Monoclinic Sb2TlO4F from first principles

Sb2TlO4F was modelled from Bi2InO4F (C2/m; itself a constructed crystal) by replacing In by Tl, then replacing Bi by Sb.

Method
Our DFT code relaxed the cell in PBEsol, with our DFT code's soft PAW datasets, plane waves to 420 eV, Gaussian smearing of 0.02 eV. That geometry also served for the hybrid HSE06 (VASP). A copy was also relaxed with the machine-learned potential SevenNet-0.

Computing times, on virtual CPUs of a shared AMD EPYC server
Method | k-points | One run
PBEsol (our DFT code) | 8×8×4 | 41 s on 1 CPU
r2SCAN (our DFT code) | 8×8×4 | 32 s on 1 CPU
mTASK (VASP) | 8×8×4 | not given
B3PW91 (VASP) | 4×4×2 | not given
HSE06 (VASP) | 4×4×2 | not given
SevenNet-0 | n/a | under 1 s on 1 CPU
One run is the wall time to compute the 8-atom cell from scratch, at fixed geometry with those k-points, plus any analysis of its bands, orbitals and charges, which differs between methods.

A machine-learned potential finds that this structure, once disturbed, distorts and gains at least 42 meV per atom. Spin-orbit coupling is left out of the properties listed below, though the crystal holds Sb and Tl.

Structure
data_Sb2TlO4F
_symmetry_space_group_name_H-M 'C2/m'
_symmetry_Int_Tables_number 12
_cell_length_a 10.61
_cell_length_b 3.483
_cell_length_c 6.624
_cell_angle_alpha 90
_cell_angle_beta 112.54
_cell_angle_gamma 90
loop_
_atom_site_label
_atom_site_fract_x
_atom_site_fract_y
_atom_site_fract_z
O1 0.1949 0 0.3475
O2 0.6355 0 0.0046
F1 0 0.5 0.5
Tl1 0 0 0
Sb1 0.196 0 0.6884

Properties
Property | Method and value
Band gap (eV) | PBEsol gives 1.03, HSE06 gives 1.89
Formation energy (eV/atom) | PBEsol gives −1.234, SevenNet-0 gives −1.248
Volume per atom (Å³) | PBEsol gives 14.13, SevenNet-0 gives 14.79
Bulk modulus (GPa) | PBEsol gives 66, SevenNet-0 gives 52
Harmonic-mean electron mass (m_e) | PBEsol gives 0.725
Harmonic-mean hole mass (m_e) | PBEsol gives 1.20

In PBEsol the gap is indirect; the valence edge is mainly O p and Sb s; the conduction edge is mainly O p and Tl s. r2SCAN in our DFT code disagrees on the harmonic-mean hole mass, giving 0.85 m_e.

Stability
At 0 K, PBEsol finds no imaginary vibration at the zone centre, though r2SCAN in our DFT code finds it unstable against strain.